Relaxed structures from a DFT study of a regular O atom near the interface of amorphous Al2O3 on amorphous In3GaZn2O8

They can include metastable forms and reference structures, such as a clean host or a free molecule. Learned potentials proposed many of the starting structures, and made any amorphous part.

A reaction's end (Al52Ga10HIn30O158Zn20, charge +1), relaxed in r2SCAN:
271
Lattice="11 0 0 0 11 0 0 0 26.1985" pbc="T T T"
O 0.384 10.125 0.193
In 8.299 3.511 0.321
O 7.544 9.443 0.262
In 2.538 3.756 0.596
O 5.585 7.122 0.626
Zn 6.89 0.212 0.75
Zn 3.57 0.387 0.761
O 9.284 5.181 0.986
Ga 5.745 5.232 1.062
In 3.51 7.462 1.093
In 9.425 9.136 1.076
O 5.982 3.177 1.172
O 1.363 7.779 1.179
O 3.859 5.218 1.414
In 0.13 6.076 1.427
Zn -0.001 2.524 1.591
O 3.305 9.715 1.724
O 9.13 2.292 1.764
O 3.324 2.078 1.919
Zn 1.365 9.741 1.941
O 1.046 4.024 2.281
O 5.893 0.136 2.42
O 9.45 7.519 2.431
O 0.877 0.867 2.509
O 8.93 10.567 2.531
Zn 8.49 5.727 2.674
In 5.342 2.124 2.822
O 6.559 5.616 2.767
O 3.943 7.296 3.171
Ga 2.335 1.589 3.443
Zn 4.072 5.217 3.394
Ga 10.399 0.162 3.464
Zn 8.815 2.74 3.586
O 0.583 6.557 3.647
O 0.279 9.495 3.635
In 4.281 9.489 3.564
O 9.422 4.52 4.036
In 7.36 10.681 3.992
O 7.123 1.894 4.121
Ga 10.196 7.775 4.141
O 6.181 8.935 4.148
O 4.726 3.584 4.202
O 3.523 0.401 4.268
In 0.652 4.473 4.322
Zn 2.329 7.16 4.321
In 6.434 6.909 4.54
O 10.06 1.526 4.598
O 2.675 5.318 4.847
O 1.787 2.613 4.875
O 8.547 7.19 5.043
O 2.977 8.76 5.255
Zn 1.196 9.522 5.383
In 6.29 3.098 5.62
O 8.77 10.207 5.581
O 6.878 5.109 5.718
H 6.054 9.925 5.795
O 10.839 8.164 5.921
O 6.093 10.892 5.943
Zn 4.102 0.466 6.114
In 8.988 5.062 6.074
In 3.185 3.875 6.177
O 0.124 4.896 6.313
O 5.229 7.068 6.302
In 9.182 1.073 6.463
Zn 1.165 1.624 6.495
O 4.594 2.306 6.575
O 8.088 2.951 6.726
In 8.86 8.456 6.889
O 1.187 10.698 6.871
Zn 0.389 6.621 7.08
In 3.865 8.278 7.197
Zn 5.89 5.62 7.368
O 10.612 2.068 7.483
O 2.165 2.821 7.703
O 9.374 6.473 7.678
O 4.204 10.338 7.725
O 1.785 7.799 7.89
O 4.215 4.712 8.024
O 7.172 8.769 8.1
In 6.383 10.758 8.143
Ga 0.93 9.511 8.231
O 8.336 0.561 8.339
In 4.008 2.545 8.698
In 7.786 2.799 8.843
O 10.169 9.191 8.8
O 5.953 1.727 8.898
O 6.843 4.853 8.908
In 0.392 3.046 9.095
Zn 8.652 5.621 9.272
O 4.367 8.051 9.301
O 9.45 3.866 9.688
Zn 2.275 7.518 9.849
O 1.774 9.675 9.873
In 3.902 10.128 9.948
O 3.234 1.122 10.042
In 4.827 5.206 10.047
In 9.268 0.063 10.135
In 6.569 8.202 10.06
O 10.828 1.364 10.348
O 6.034 10.26 10.263
O 1.862 3.739 10.364
O 8.513 7.206 10.438
Ga 10.164 8.061 10.352
O 0.529 6.901 10.608
Zn 1.452 0.454 10.694
O 4.652 3.253 10.699
O 7.958 1.663 10.837
Zn 5.973 1.657 10.941
O 3.206 6.298 11.055
O 6.017 6.459 11.189
O 9.85 9.529 11.515
Ga 3.014 2.715 11.55
In 9.249 2.917 11.845
In 1.443 5.289 11.842
O 3.714 9.521 12.035
Zn 7.902 6.334 12.152
O 2.076 1.284 12.336
In 4.482 7.455 12.319
O 10.856 3.987 12.402
O 7.944 4.479 12.57
O 6.254 8.587 12.609
O 5.281 1.243 12.685
O 2.91 4.051 12.831
Zn 5.503 10.357 12.79
O 10 1.387 13.295
Ga 9.907 8.965 13.296
O 8.687 7.56 13.48
Ga 0.817 1.427 13.622
O 0.607 8.364 13.717
In 2.433 9.46 13.661
O 0.913 5.648 14.006
O 3.387 7.519 14.011
Al 10.947 4.213 14.132
Ga 5.864 2.059 14.202
O 5.669 3.902 14.234
Al 7.527 4.198 14.267
Zn 3.827 4.476 14.365
O 7.679 2.395 14.465
In 7.113 8.486 14.559
O 1.284 10.937 14.593
O 0.907 2.876 14.744
O 6.318 10.425 14.658
O 9.391 9.914 14.817
Al 0.736 7.075 14.937
O 9.42 4.498 14.972
In 9.121 1.066 15.216
O 7.263 5.697 15.33
O 3.041 9.376 15.726
O 10.19 7.237 15.842
O 5.218 1.559 15.916
O 4.03 5.755 15.9
Al 8.956 5.949 15.932
Al 3.622 7.626 15.859
O 5.602 7.671 15.926
O 1.9 6.877 16.219
Al 6.118 0.048 16.274
O 2.981 3.514 16.286
Al 9.746 8.942 16.301
Al 1.794 10.511 16.284
Al 5.755 5.838 16.376
Al 1.199 2.635 16.504
O 8.059 8.454 16.61
O 10.361 2.054 16.7
Al 2.356 5.185 16.692
O 7.796 0.385 16.789
O 2.024 1.133 16.891
Al 4.516 2.857 16.95
O 0.258 9.705 16.951
O 0.618 4.304 17.062
O 5.72 4.167 17.213
Al 9.754 3.562 17.433
O 5.475 9.841 17.389
O 8.864 5.138 17.505
Al 6.518 8.27 17.478
O 8.016 2.866 17.851
O 3.838 7.751 17.858
O 6.601 6.402 17.957
Al 7.246 4.445 18.111
O 2.564 10.248 18.226
Al 4.069 9.404 18.347
Al 7.89 1.206 18.35
O 4.179 2.017 18.445
O 2.527 5.303 18.447
Al 2.512 1.126 18.716
Al 0.806 9.612 18.688
O 1.401 2.57 18.827
Al 2.691 6.964 18.942
Al 1.09 4.373 19.087
O 6.446 0.593 19.189
O 10.159 3.492 19.229
O 1.304 7.992 19.173
O 6.806 8.554 19.239
O 10.132 9.09 19.307
O 9.301 0.878 19.38
O 0.013 5.743 19.491
O 0.761 0.205 19.578
Al 10.859 1.851 19.556
Al 7.193 6.824 19.679
O 7.479 4.744 19.872
Al 10.643 7.438 19.934
Al 5.037 1.54 19.951
Al 9.407 5.044 20.012
O 8.898 6.815 20.057
O 4.513 9.374 20.144
Al 6.362 9.997 20.3
Al 9.457 10.356 20.288
O 3.33 0.879 20.405
O 3.421 6.796 20.535
O 5.87 2.85 20.935
O 1.832 4.316 20.89
O 5.913 6.41 20.861
O 7.949 10.21 21.096
O 0.41 1.911 21.297
Al 6.096 4.66 21.293
Al 4.806 7.781 21.283
O 5.535 0.37 21.416
Al 0.924 0.197 21.475
Al 3.761 10.479 21.499
Al 2.936 5.505 21.621
O 0.134 7.426 21.649
O 2.046 9.832 21.565
O 9.762 4.675 21.723
O 10.385 10.414 21.769
O 6.151 8.781 21.973
Al 1.377 3.098 22.083
O 4.351 4.585 22.194
Al 6.421 1.713 22.253
Al 1.689 8.158 22.399
Al 0.144 5.76 22.559
O 3.621 8.292 22.58
O 8.116 2.163 22.671
Al 7.557 9.514 22.665
O 7.147 4.793 22.81
O 1.92 6.325 22.797
Al 8.708 3.892 22.901
O 2.772 2.4 22.974
O 0.687 4.066 23.32
O 3.938 10.898 23.329
O 0.984 0.426 23.468
Al 4.124 3.41 23.505
O 8.987 8.863 23.494
Al 10.455 9.992 23.462
O 7.03 10.997 23.638
O 5.568 2.38 23.679
Al 2.622 0.882 23.893
O 0.746 8.803 23.878
O 10.114 5.934 23.992
O 5.014 6.417 24.084
Al 8.362 1.259 24.224
Al 6.552 5.716 24.229
Al 4.128 7.873 24.201
Al 5.371 10.751 24.362
Al 9.296 7.367 24.474
O 9.786 0.293 24.59
O 9.269 3.477 24.551
O 7.582 7.054 24.843
O 5.373 9.051 24.826
Al 10.959 4.102 24.908
O 3.999 3.403 25.287
Al 0.474 0.718 25.365
O 2.816 8.047 25.352
O 2.302 0.793 25.584
Al 5.667 2.597 25.596
O 6.565 4.555 25.572
Al 1.027 8.443 25.637
O 7.433 1.76 25.651
O 5.157 0.751 25.823
O 0.33 2.463 25.835
Al 6.552 8.159 25.817
O 10.265 7.824 25.868
O 1.047 5.037 25.978

A reaction's end (Al52Ga10HIn30O158Zn20, charge +1), relaxed in r2SCAN:
271
Lattice="11 0 0 0 11 0 0 0 26.1985" pbc="T T T"
O 0.379 10.142 0.199
In 8.319 3.488 0.3
O 7.533 9.428 0.273
In 2.533 3.748 0.578
O 5.593 7.101 0.624
Zn 6.862 0.163 0.835
Zn 3.536 0.385 0.753
Ga 5.736 5.205 1.044
O 9.316 5.157 0.964
In 3.526 7.471 1.099
In 9.416 9.155 1.098
O 5.945 3.149 1.155
O 1.379 7.791 1.185
O 3.851 5.217 1.426
In 0.143 6.087 1.411
Zn 0.034 2.508 1.575
O 9.172 2.259 1.718
O 3.288 9.719 1.715
O 3.295 2.059 1.912
Zn 1.346 9.755 1.951
O 1.075 4.006 2.275
O 9.444 7.505 2.409
O 5.853 0.021 2.537
O 0.861 0.857 2.542
Zn 8.517 5.708 2.643
O 8.85 10.551 2.578
O 6.588 5.578 2.725
In 5.309 2.098 2.804
O 4.041 7.343 3.173
Zn 4.025 5.106 3.381
Ga 10.353 0.15 3.467
Ga 2.319 1.609 3.465
Zn 8.859 2.769 3.527
O 0.597 6.553 3.607
O 0.239 9.482 3.621
In 4.253 9.542 3.559
O 7.142 2.007 3.932
O 9.446 4.532 4.019
Ga 10.173 7.738 4.12
O 4.698 3.513 4.212
In 7.344 10.83 4.166
O 3.528 0.427 4.276
In 0.65 4.476 4.304
Zn 2.357 7.162 4.253
In 6.405 6.709 4.523
O 6.144 8.96 4.466
O 9.982 1.501 4.605
O 2.68 5.332 4.825
O 1.754 2.62 4.896
O 8.491 7.139 5.001
O 2.949 8.759 5.214
H 6.057 8.999 5.435
Zn 1.156 9.501 5.374
O 8.798 10.167 5.617
In 6.289 2.856 5.658
O 6.839 4.956 5.712
O 10.82 8.105 5.884
O 6.281 0.468 5.965
Zn 4.245 0.521 6.077
In 8.967 4.953 6.082
In 3.121 3.928 6.224
O 0.128 4.868 6.293
O 5.221 7.01 6.255
In 9.213 1.028 6.521
Zn 1.187 1.621 6.537
O 4.484 2.389 6.628
O 8.122 2.923 6.747
In 8.863 8.39 6.86
O 1.117 10.682 6.857
Zn 0.375 6.583 7.068
In 3.84 8.236 7.143
Zn 5.863 5.523 7.334
O 10.618 2.08 7.495
O 9.349 6.407 7.648
O 4.277 10.288 7.599
O 2.118 2.862 7.754
O 1.768 7.774 7.857
O 7.121 8.742 7.949
In 6.42 10.78 8.011
O 4.16 4.767 8.057
Ga 0.909 9.488 8.219
O 8.36 0.551 8.401
In 3.981 2.56 8.719
O 10.159 9.132 8.77
O 5.939 1.725 8.908
In 7.775 2.779 8.86
O 6.818 4.831 8.913
In 0.373 3.033 9.135
O 4.352 8.023 9.232
Zn 8.631 5.597 9.269
O 9.43 3.852 9.719
Zn 2.258 7.517 9.829
O 1.8 9.649 9.835
In 6.55 8.165 9.899
In 3.942 10.105 9.872
O 3.253 1.071 9.996
In 4.8 5.219 10.053
In 9.241 0.08 10.214
O 6.067 10.208 10.169
Ga 10.146 8.052 10.336
O 10.852 1.325 10.354
O 1.846 3.752 10.395
O 8.487 7.211 10.396
O 0.513 6.896 10.604
Zn 1.494 0.437 10.671
O 4.62 3.259 10.715
Zn 5.94 1.642 10.924
O 7.936 1.676 10.882
O 3.19 6.323 11.06
O 6.003 6.505 11.144
O 9.85 9.512 11.515
Ga 2.994 2.762 11.585
In 9.204 2.958 11.879
In 1.422 5.318 11.854
O 3.717 9.533 12.001
Zn 7.857 6.397 12.14
O 2.089 1.303 12.321
In 4.482 7.48 12.306
O 10.845 3.99 12.413
O 7.923 4.537 12.58
O 5.286 1.235 12.681
O 6.238 8.58 12.671
Zn 5.501 10.351 12.8
O 2.897 4.095 12.855
O 9.996 1.387 13.286
Ga 9.91 8.964 13.3
O 8.688 7.568 13.486
Ga 0.814 1.436 13.601
In 2.445 9.466 13.646
O 0.613 8.376 13.722
O 0.896 5.662 14.013
O 3.39 7.528 14.008
Al 10.943 4.22 14.141
Ga 5.874 2.056 14.197
O 5.666 3.9 14.239
Al 7.514 4.22 14.272
O 7.689 2.413 14.443
Zn 3.838 4.5 14.375
In 7.119 8.506 14.58
O 1.297 10.949 14.574
O 0.904 2.877 14.74
O 6.333 10.456 14.667
O 9.395 9.922 14.82
Al 0.736 7.089 14.944
O 9.417 4.503 14.984
In 9.122 1.076 15.211
O 7.261 5.707 15.346
O 3.046 9.388 15.72
O 5.227 1.574 15.919
O 4.033 5.768 15.909
Al 8.958 5.957 15.938
O 10.189 7.249 15.85
Al 3.625 7.638 15.856
O 5.604 7.685 15.943
O 1.903 6.886 16.221
Al 6.123 0.064 16.284
O 2.982 3.525 16.287
Al 9.748 8.954 16.306
Al 1.797 10.522 16.269
Al 5.756 5.854 16.392
Al 1.201 2.641 16.498
O 8.062 8.471 16.623
O 10.363 2.061 16.701
Al 2.356 5.194 16.694
O 7.803 0.399 16.793
O 2.027 1.139 16.887
Al 4.52 2.87 16.949
O 0.265 9.716 16.946
O 0.619 4.31 17.062
O 5.72 4.18 17.224
Al 9.758 3.571 17.433
O 5.479 9.855 17.398
O 8.87 5.15 17.514
Al 6.521 8.283 17.488
O 8.019 2.877 17.853
O 3.839 7.761 17.861
O 6.607 6.411 17.969
Al 7.251 4.455 18.115
O 2.568 10.257 18.227
Al 4.071 9.413 18.35
Al 7.896 1.217 18.354
O 4.184 2.023 18.443
O 2.527 5.31 18.447
Al 2.517 1.131 18.711
Al 0.811 9.618 18.683
O 1.405 2.573 18.827
Al 2.693 6.97 18.942
Al 1.092 4.376 19.088
O 6.454 0.601 19.195
O 10.164 3.497 19.231
O 1.307 7.999 19.175
O 6.812 8.561 19.247
O 10.134 9.094 19.3
O 9.304 0.884 19.385
O 0.017 5.747 19.502
O 0.763 0.207 19.578
Al 10.864 1.854 19.555
Al 7.199 6.831 19.687
Al 5.041 1.544 19.948
O 7.484 4.745 19.879
Al 10.648 7.444 19.937
Al 9.41 5.047 20.019
O 8.902 6.82 20.067
O 4.516 9.377 20.147
Al 6.366 10.002 20.305
Al 9.459 10.357 20.286
O 3.337 0.882 20.403
O 3.428 6.795 20.533
O 5.874 2.85 20.938
O 1.839 4.315 20.887
O 5.918 6.41 20.866
O 7.954 10.211 21.103
O 0.411 1.913 21.297
Al 6.101 4.66 21.293
Al 4.809 7.782 21.281
O 5.538 0.369 21.419
Al 0.925 0.198 21.471
Al 3.769 10.484 21.5
Al 2.944 5.503 21.618
O 2.056 9.837 21.571
O 9.759 4.678 21.734
O 0.14 7.431 21.652
O 10.39 10.406 21.765
O 6.156 8.776 21.972
Al 1.382 3.098 22.08
O 4.356 4.58 22.195
Al 6.417 1.712 22.253
Al 1.698 8.159 22.403
Al 0.156 5.763 22.558
O 3.628 8.285 22.584
O 8.111 2.139 22.69
Al 7.564 9.496 22.665
O 7.148 4.775 22.811
O 1.931 6.327 22.792
Al 8.706 3.866 22.899
O 2.777 2.393 22.966
O 0.7 4.074 23.314
O 3.945 10.892 23.337
O 0.979 0.428 23.46
Al 4.128 3.402 23.504
O 8.997 8.854 23.494
Al 10.463 9.989 23.459
O 5.563 2.357 23.687
O 7.026 10.963 23.654
Al 2.62 0.875 23.881
O 0.756 8.806 23.884
O 10.162 5.949 24.014
O 5.024 6.399 24.093
Al 8.332 1.204 24.233
Al 6.564 5.7 24.231
Al 4.129 7.852 24.202
Al 5.37 10.729 24.38
O 9.277 3.511 24.547
Al 9.314 7.368 24.486
O 9.786 0.285 24.588
O 7.597 7.041 24.839
O 5.374 9.029 24.83
Al 10.961 4.147 24.898
O 4.003 3.391 25.285
Al 0.468 0.732 25.353
O 2.822 8.042 25.355
O 2.297 0.792 25.569
Al 5.667 2.566 25.601
O 6.579 4.543 25.578
Al 1.035 8.454 25.646
O 7.427 1.736 25.661
O 0.351 2.483 25.815
Al 6.558 8.137 25.812
O 5.165 0.716 25.858
O 10.268 7.841 25.884
O 1.069 5.056 25.972

A reaction's end (Al52Ga10HIn30O158Zn20, charge +1), relaxed in r2SCAN:
271
Lattice="11 0 0 0 11 0 0 0 26.1985" pbc="T T T"
O 0.386 10.129 0.206
In 8.316 3.487 0.295
O 7.544 9.435 0.266
In 2.546 3.729 0.593
O 5.584 7.108 0.619
Zn 6.886 0.178 0.824
Zn 3.572 0.35 0.767
O 9.316 5.155 0.95
Ga 5.746 5.213 1.031
O 5.973 3.163 1.136
In 3.516 7.446 1.105
In 9.413 9.143 1.114
O 1.372 7.775 1.192
O 3.865 5.196 1.416
In 0.146 6.065 1.409
Zn 0.043 2.476 1.58
O 9.176 2.25 1.702
O 3.303 9.681 1.739
O 3.304 2.035 1.919
Zn 1.36 9.757 1.955
O 1.061 3.995 2.278
O 9.445 7.492 2.426
O 5.842 0.082 2.477
O 0.86 0.832 2.553
Zn 8.513 5.689 2.626
O 8.859 10.532 2.602
O 6.584 5.589 2.724
In 5.345 2.111 2.776
O 4.001 7.257 3.189
Zn 4.092 5.138 3.393
Ga 10.348 0.131 3.499
Ga 2.337 1.563 3.468
Zn 8.86 2.74 3.514
O 0.59 6.523 3.616
O 0.261 9.467 3.637
In 4.314 9.481 3.566
O 7.162 1.969 3.947
O 9.427 4.518 4.013
Ga 10.206 7.742 4.123
O 4.697 3.493 4.193
Zn 2.329 7.13 4.25
O 6.171 8.91 4.226
In 7.28 10.704 4.171
O 3.478 0.338 4.306
In 0.642 4.446 4.308
In 6.485 6.886 4.463
O 10.032 1.522 4.613
O 1.764 2.593 4.892
O 2.701 5.32 4.852
O 8.556 7.142 5.039
O 2.983 8.673 5.258
Zn 1.213 9.5 5.365
In 6.288 2.887 5.611
O 8.831 10.18 5.615
O 6.759 5.06 5.655
O 10.869 8.111 5.898
O 6.311 0.493 5.98
In 8.938 5.027 6.044
Zn 4.277 0.523 6.053
In 3.106 3.88 6.2
O 0.104 4.858 6.293
In 9.142 1.082 6.474
Zn 1.159 1.593 6.522
O 4.505 2.397 6.628
O 5.504 7.269 6.56
O 8.099 3.008 6.735
In 8.92 8.438 6.869
O 1.209 10.658 6.864
Zn 0.382 6.57 7.067
H 6.182 7.869 7.055
In 3.766 8.317 7.199
Zn 5.876 5.432 7.337
O 10.603 2 7.521
O 4.27 10.34 7.635
O 2.111 2.841 7.746
O 9.348 6.435 7.655
O 1.748 7.773 7.903
O 4.156 4.804 8.034
O 7.109 8.697 7.951
In 6.406 10.785 8.002
Ga 0.901 9.502 8.23
O 8.34 0.554 8.374
In 3.979 2.559 8.712
O 10.145 9.159 8.78
O 5.934 1.736 8.915
In 7.77 2.79 8.856
O 6.822 4.823 8.937
In 0.368 3.035 9.111
Zn 8.635 5.606 9.261
O 4.341 8.072 9.272
O 9.437 3.861 9.701
Zn 2.245 7.549 9.872
O 1.787 9.673 9.85
In 3.941 10.146 9.906
O 3.233 1.104 10.023
In 6.555 8.2 9.989
In 4.787 5.231 10.051
In 9.239 0.092 10.183
O 6.084 10.236 10.157
Ga 10.138 8.064 10.349
O 10.83 1.357 10.38
O 1.838 3.755 10.382
O 8.481 7.219 10.402
O 0.502 6.912 10.627
Zn 1.465 0.45 10.688
O 4.612 3.274 10.701
Zn 5.948 1.677 10.93
O 7.939 1.685 10.869
O 3.185 6.331 11.067
O 5.998 6.494 11.161
O 9.838 9.531 11.512
Ga 2.985 2.752 11.569
In 9.23 2.944 11.863
In 1.423 5.313 11.852
O 3.72 9.547 12.016
Zn 7.874 6.37 12.139
O 2.08 1.301 12.333
In 4.482 7.485 12.313
O 10.849 3.995 12.414
O 7.931 4.516 12.57
O 6.25 8.604 12.625
O 5.289 1.251 12.68
O 2.899 4.085 12.845
Zn 5.497 10.368 12.814
O 9.995 1.392 13.296
Ga 9.908 8.974 13.297
O 8.685 7.573 13.471
Ga 0.813 1.438 13.616
O 0.61 8.379 13.715
In 2.439 9.475 13.653
O 0.903 5.663 14.012
O 3.389 7.536 14.008
Al 10.946 4.223 14.143
Ga 5.87 2.071 14.199
O 5.668 3.913 14.232
Al 7.522 4.219 14.267
Zn 3.83 4.495 14.372
O 7.684 2.414 14.454
In 7.116 8.5 14.565
O 1.288 10.948 14.586
O 0.907 2.882 14.746
O 6.321 10.441 14.666
O 9.391 9.923 14.817
Al 0.736 7.092 14.939
O 9.416 4.509 14.973
In 9.12 1.08 15.216
O 7.263 5.713 15.334
O 3.045 9.389 15.721
O 10.188 7.25 15.841
O 5.222 1.573 15.914
O 4.031 5.769 15.904
Al 8.957 5.958 15.935
Al 3.624 7.639 15.859
O 5.604 7.684 15.931
O 1.901 6.889 16.218
Al 6.119 0.062 16.282
O 2.983 3.527 16.287
Al 9.746 8.954 16.304
Al 1.797 10.521 16.28
Al 5.756 5.851 16.382
Al 1.202 2.643 16.506
O 8.06 8.469 16.613
O 10.363 2.063 16.701
Al 2.354 5.196 16.693
O 7.8 0.397 16.789
O 2.029 1.141 16.889
Al 4.519 2.869 16.95
O 0.261 9.715 16.949
O 0.618 4.313 17.061
O 5.723 4.177 17.214
Al 9.759 3.57 17.439
O 5.476 9.851 17.393
O 8.868 5.147 17.506
Al 6.52 8.281 17.482
O 8.02 2.874 17.854
O 3.84 7.759 17.858
O 6.606 6.41 17.96
Al 7.251 4.454 18.112
O 2.568 10.255 18.224
Al 7.896 1.214 18.353
O 4.185 2.023 18.443
O 2.528 5.311 18.446
Al 4.071 9.412 18.352
Al 2.517 1.131 18.715
Al 0.811 9.617 18.687
O 1.404 2.575 18.823
Al 2.696 6.97 18.945
Al 1.096 4.378 19.093
O 6.453 0.597 19.189
O 10.165 3.497 19.233
O 1.309 7.997 19.174
O 6.812 8.559 19.241
O 10.136 9.094 19.305
O 9.306 0.883 19.383
O 0.018 5.747 19.499
O 0.767 0.209 19.579
Al 10.865 1.854 19.559
Al 7.199 6.83 19.683
Al 5.044 1.542 19.948
O 7.486 4.748 19.873
Al 10.65 7.443 19.94
Al 9.412 5.048 20.022
O 8.903 6.82 20.064
O 4.517 9.375 20.146
Al 6.368 9.998 20.304
Al 9.464 10.358 20.289
O 3.339 0.881 20.401
O 3.429 6.795 20.535
O 5.882 2.849 20.931
O 1.843 4.313 20.887
O 5.919 6.409 20.862
O 7.956 10.208 21.099
O 0.415 1.914 21.298
Al 6.104 4.659 21.292
Al 4.81 7.78 21.287
O 5.543 0.369 21.413
Al 0.93 0.199 21.481
Al 3.77 10.483 21.5
Al 2.945 5.502 21.621
O 2.056 9.834 21.567
O 9.766 4.676 21.733
O 0.143 7.431 21.653
O 10.392 10.411 21.769
O 6.158 8.777 21.968
Al 1.387 3.097 22.083
Al 6.427 1.711 22.249
O 4.359 4.577 22.19
Al 1.7 8.159 22.406
Al 0.154 5.763 22.566
O 3.628 8.287 22.587
O 8.121 2.144 22.682
Al 7.566 9.496 22.663
O 7.157 4.781 22.805
O 1.931 6.325 22.795
Al 8.715 3.872 22.902
O 2.782 2.393 22.97
O 0.703 4.072 23.317
O 3.953 10.893 23.329
O 0.994 0.427 23.462
Al 4.133 3.403 23.503
O 8.998 8.852 23.49
Al 10.463 9.981 23.461
O 7.035 10.968 23.643
O 5.572 2.364 23.676
Al 2.634 0.874 23.892
O 0.757 8.803 23.887
O 10.146 5.947 24.009
O 5.022 6.402 24.076
Al 8.351 1.212 24.226
Al 6.566 5.711 24.221
Al 4.128 7.854 24.207
Al 5.378 10.731 24.372
O 9.291 3.488 24.546
Al 9.309 7.368 24.491
O 9.797 0.28 24.587
O 7.59 7.052 24.839
O 5.375 9.033 24.828
Al 10.977 4.11 24.907
O 4.008 3.383 25.283
Al 0.485 0.71 25.358
O 2.82 8.033 25.36
O 2.315 0.76 25.581
O 7.434 1.736 25.648
Al 5.673 2.562 25.588
O 6.588 4.554 25.562
Al 1.032 8.447 25.653
O 5.168 0.723 25.839
O 0.371 2.46 25.818
Al 6.557 8.149 25.819
O 10.264 7.838 25.888
O 1.076 5.034 25.975
